Relaxed structures: Cmcm SrSn(010) on I4/mcm Ta5Si3(110)

3 cells of SrSn(010) on 2 of Ta5Si3(110), with [100] along [001]; the film is strained by +4.1% and +0.2% in the plane and −1.0% along its normal. The learned potential PET-MAD placed the film on the substrate, for up to three pairs of terminations. DFT then relaxed up to 6 Å on each side of the interface, with the rest of the substrate held and the rest of the film rigid, and the same atoms of each slab alone.

The interface (24 Si, 12 Sn, 12 Sr and 40 Ta atoms), relaxed in r2SCAN+rVV10:
88
Lattice="5.0805 0 0 0 14.0501 0 0 0 38.4" pbc="T T F"
Si 5.078 1.23 7.386
Si 5.078 5.797 7.384
Si 2.538 8.256 7.386
Si 2.538 12.822 7.384
Ta 1.268 3.514 7.515
Ta 3.811 3.513 7.519
Ta 1.271 10.538 7.519
Ta 3.809 10.54 7.515
Ta 2.542 1.032 8.718
Ta 2.541 5.998 8.713
Ta 0.001 8.057 8.718
Ta 0.001 13.024 8.713
Si 2.534 3.517 9.74
Si 5.074 10.542 9.74
Ta 0 2.089 9.929
Ta 5.079 4.939 9.93
Ta 2.54 9.114 9.929
Ta 2.539 11.964 9.93
Si 1.268 0 10.844
Si 3.808 0 10.844
Si 1.268 7.026 10.844
Si 3.808 7.025 10.844
Ta 2.541 2.063 11.904
Ta 2.54 4.964 11.905
Ta 0.001 9.088 11.904
Ta 5.08 11.989 11.905
Si 0 3.513 12.07
Si 2.54 10.538 12.07
Ta 0 1.017 12.953
Ta 0 6.008 12.953
Ta 2.54 8.042 12.953
Ta 2.54 13.033 12.953
Si 2.54 1.189 14.393
Ta 1.27 3.513 14.393
Ta 3.81 3.513 14.393
Si 2.54 5.836 14.393
Si 0 8.214 14.393
Ta 1.27 10.538 14.393
Ta 3.81 10.538 14.393
Si 0 12.861 14.393
Ta 0 6.006 15.808
Ta 2.54 8.05 15.803
Ta 5.08 1.007 15.854
Ta 2.54 13.055 15.853
Si 0 3.525 16.723
Si 2.54 10.561 16.691
Ta 2.54 2.077 16.946
Ta 2.54 4.926 16.908
Ta -0.001 9.098 16.933
Ta -0.001 11.95 16.977
Si 1.277 6.99 17.823
Si 3.802 6.99 17.823
Si 1.259 0 17.922
Si 3.82 0 17.922
Ta 2.539 9.049 18.773
Ta 5.08 2.103 18.894
Ta 5.08 4.996 18.922
Ta 2.539 11.977 18.891
Si 2.54 3.574 19.184
Si 5.08 10.453 19.361
Ta 5.08 7.87 19.839
Ta 2.539 0.917 19.946
Ta 2.539 6.285 19.97
Ta 5.079 13.042 19.968
Sn 5.077 1.272 21.767
Sn 5.074 6.194 22.061
Sr 2.536 9.267 22.067
Sr 2.534 3.705 22.169
Sr 2.536 13.316 22.579
Sn 5.076 11.41 22.892
Sn 5.075 4.366 24.496
Sn 5.075 8.971 24.576
Sn 5.076 13.822 24.676
Sr 2.534 6.638 25.055
Sr 2.534 2.026 25.336
Sr 2.535 11.21 25.368
Sr 5.072 4.427 28.013
Sr 5.072 9.11 28.013
Sr 5.072 13.794 28.013
Sn 2.531 2.09 28.697
Sn 2.531 6.773 28.697
Sn 2.531 11.456 28.697
Sn 2.536 4.433 30.628
Sn 2.536 9.116 30.628
Sn 2.536 13.799 30.628
Sr 5.078 2.087 31.117
Sr 5.078 6.771 31.117
Sr 5.078 11.454 31.117

The strained slab of Cmcm SrSn(010) alone (12 Sn and 12 Sr atoms), relaxed in r2SCAN+rVV10:
24
Lattice="5.0805 0 0 0 14.0501 0 0 0 22.4" pbc="T T F"
Sr 2.531 4.376 6.734
Sr 2.531 9.059 6.734
Sr 2.531 13.742 6.734
Sn 5.072 2.034 7.248
Sn 5.072 6.718 7.248
Sn 5.072 11.401 7.248
Sn 5.071 4.376 9.148
Sn 5.071 9.059 9.148
Sn 5.071 13.742 9.148
Sr 2.531 2.033 9.813
Sr 2.531 6.717 9.813
Sr 2.531 11.4 9.813
Sr 5.07 4.37 12.566
Sr 5.07 9.053 12.566
Sr 5.07 13.736 12.566
Sn 2.529 2.032 13.249
Sn 2.529 6.716 13.249
Sn 2.529 11.399 13.249
Sn 2.534 4.375 15.181
Sn 2.534 9.059 15.181
Sn 2.534 13.742 15.181
Sr 5.076 2.03 15.67
Sr 5.076 6.714 15.67
Sr 5.076 11.397 15.67

The interface (24 Si, 12 Sn, 12 Sr and 40 Ta atoms), relaxed in r2SCAN+rVV10:
88
Lattice="5.0805 0 0 0 14.0501 0 0 0 38.4" pbc="T T F"
Si 1.273 0 7.157
Si 3.814 0.002 7.159
Si 1.273 7.027 7.159
Si 3.813 7.025 7.157
Ta 0.007 2.067 8.202
Si 2.542 3.511 8.226
Ta 0.006 4.961 8.204
Ta 2.547 9.092 8.202
Si 0.002 10.536 8.226
Ta 2.546 11.986 8.204
Ta 2.545 1.029 9.249
Ta 2.546 5.994 9.247
Ta 0.004 8.054 9.249
Ta 0.006 13.019 9.247
Ta 1.274 3.512 10.649
Ta 3.806 3.512 10.648
Ta 1.266 10.538 10.648
Ta 3.814 10.537 10.649
Si 5.076 1.192 10.656
Si 5.077 5.832 10.658
Si 2.536 8.217 10.656
Si 2.537 12.857 10.658
Ta 2.54 1.015 12.096
Ta 2.541 6.01 12.095
Ta 0 8.04 12.096
Ta 0.001 13.036 12.095
Si 2.54 3.513 12.975
Si 0 10.538 12.975
Ta 0 2.073 13.146
Ta 0 4.952 13.146
Ta 2.54 9.098 13.146
Ta 2.54 11.977 13.146
Si 1.27 0 14.164
Si 3.81 0 14.164
Si 1.27 7.025 14.164
Si 3.81 7.025 14.164
Ta 2.54 2.067 15.195
Ta 2.54 4.958 15.195
Ta 0.001 9.09 15.162
Ta 0.001 11.985 15.162
Si 2.541 10.537 15.322
Si 5.08 3.513 15.368
Ta 2.541 8.049 16.238
Ta 2.541 13.026 16.237
Ta 5.08 1.02 16.271
Ta 5.08 6.005 16.271
Ta 1.274 10.537 17.627
Ta 3.81 10.538 17.626
Si 2.539 1.207 17.695
Ta 1.266 3.512 17.706
Ta 3.812 3.512 17.705
Si 2.539 5.818 17.696
Si 0.002 8.227 17.658
Si 0.002 12.848 17.658
Ta 2.543 8.067 19.018
Ta 2.543 13.007 19.018
Ta 5.079 0.903 19.191
Ta 5.079 6.122 19.192
Ta 0.003 9.169 20.047
Si 2.544 10.537 19.976
Ta 0.003 11.907 20.047
Ta 2.538 2.071 20.143
Si 5.076 3.512 20.061
Ta 2.538 4.953 20.144
Sn 0.007 1.362 22.108
Sn 0.008 5.66 22.111
Sr 2.548 8.054 22.273
Sr 2.547 13.019 22.274
Sn 0.007 10.537 22.816
Sr 2.551 3.51 23.047
Sn 0.009 8.166 24.621
Sn 0.009 12.904 24.623
Sn 0.011 3.514 25.009
Sr 2.549 10.535 25.434
Sr 2.55 1.073 25.565
Sr 2.551 5.95 25.564
Sr 0.007 3.509 28.242
Sr 0.007 8.192 28.242
Sr 0.007 12.875 28.242
Sn 2.547 1.171 28.926
Sn 2.547 5.855 28.926
Sn 2.547 10.538 28.926
Sn 2.551 3.514 30.857
Sn 2.551 8.198 30.857
Sn 2.551 12.881 30.857
Sr 0.013 1.169 31.347
Sr 0.013 5.853 31.347
Sr 0.013 10.536 31.347

The interface (24 Si, 12 Sn, 12 Sr and 40 Ta atoms), relaxed in r2SCAN+rVV10:
88
Lattice="5.0805 0 0 0 14.0501 0 0 0 38.4" pbc="T T F"
Ta 5.079 2.112 7.241
Si 2.545 3.51 7.176
Ta 0.001 4.914 7.245
Ta 2.538 9.137 7.241
Si 0.004 10.536 7.176
Ta 2.541 11.94 7.245
Ta 2.54 0.999 8.178
Ta 2.542 6.026 8.178
Ta 5.08 8.024 8.178
Ta 0.001 13.051 8.178
Si 5.077 1.203 9.615
Ta 1.273 3.511 9.584
Ta 3.807 3.512 9.586
Si 5.077 5.822 9.615
Si 2.536 8.228 9.615
Ta 1.267 10.537 9.586
Ta 3.813 10.536 9.584
Si 2.536 12.847 9.615
Ta 2.54 1.016 11.022
Ta 2.541 6.011 11.022
Ta 0 8.041 11.022
Ta 0 13.036 11.022
Si 2.536 3.514 11.916
Si 5.076 10.539 11.916
Ta 0 2.073 12.093
Ta 0 4.952 12.093
Ta 2.54 9.098 12.093
Ta 2.54 11.977 12.093
Si 1.27 0 13.11
Si 3.81 0 13.11
Si 1.27 7.025 13.11
Si 3.81 7.025 13.11
Ta 2.54 2.073 14.127
Ta 2.54 4.952 14.127
Ta 0 9.098 14.127
Ta 0 11.977 14.127
Si 0 3.513 14.299
Si 2.54 10.538 14.299
Ta 0 1.032 15.189
Ta 0 6.005 15.195
Ta 2.54 8.038 15.17
Ta 2.54 13.04 15.179
Si 2.539 1.191 16.631
Ta 1.27 3.508 16.627
Ta 3.809 3.507 16.627
Si 5.08 8.22 16.619
Ta 1.269 10.552 16.598
Ta 3.81 10.552 16.599
Si 5.08 12.883 16.599
Si 2.539 5.824 16.666
Ta 2.538 8.079 17.997
Ta 5.079 1.004 18.099
Ta 5.08 5.995 18.075
Ta 2.538 13.056 18.067
Si 5.079 3.515 19
Ta 5.079 9.143 19.045
Si 2.539 10.554 19.029
Ta 5.079 11.969 18.988
Ta 2.538 2.038 19.093
Ta 2.539 4.944 19.198
Si 1.317 7.144 20.034
Si 3.761 7.144 20.031
Si 1.265 13.951 20.184
Si 3.811 13.95 20.182
Sr 5.071 2.305 21.928
Sr 5.064 11.298 22.196
Sr 5.068 6.697 22.632
Sn 2.529 4.435 22.796
Sn 2.53 13.805 22.797
Sn 2.526 9.014 23.062
Sn 2.526 2.055 24.661
Sn 2.524 11.479 24.847
Sn 2.526 6.689 24.905
Sr 5.066 4.306 25.434
Sr 5.066 13.8 25.405
Sr 5.065 9.18 25.503
Sr 2.523 2.058 28.212
Sr 2.523 6.742 28.212
Sr 2.523 11.425 28.212
Sn 5.063 4.404 28.895
Sn 5.063 9.088 28.895
Sn 5.063 13.771 28.895
Sn 5.067 2.064 30.826
Sn 5.067 6.747 30.826
Sn 5.067 11.431 30.826
Sr 2.529 4.402 31.316
Sr 2.529 9.085 31.316
Sr 2.529 13.769 31.316
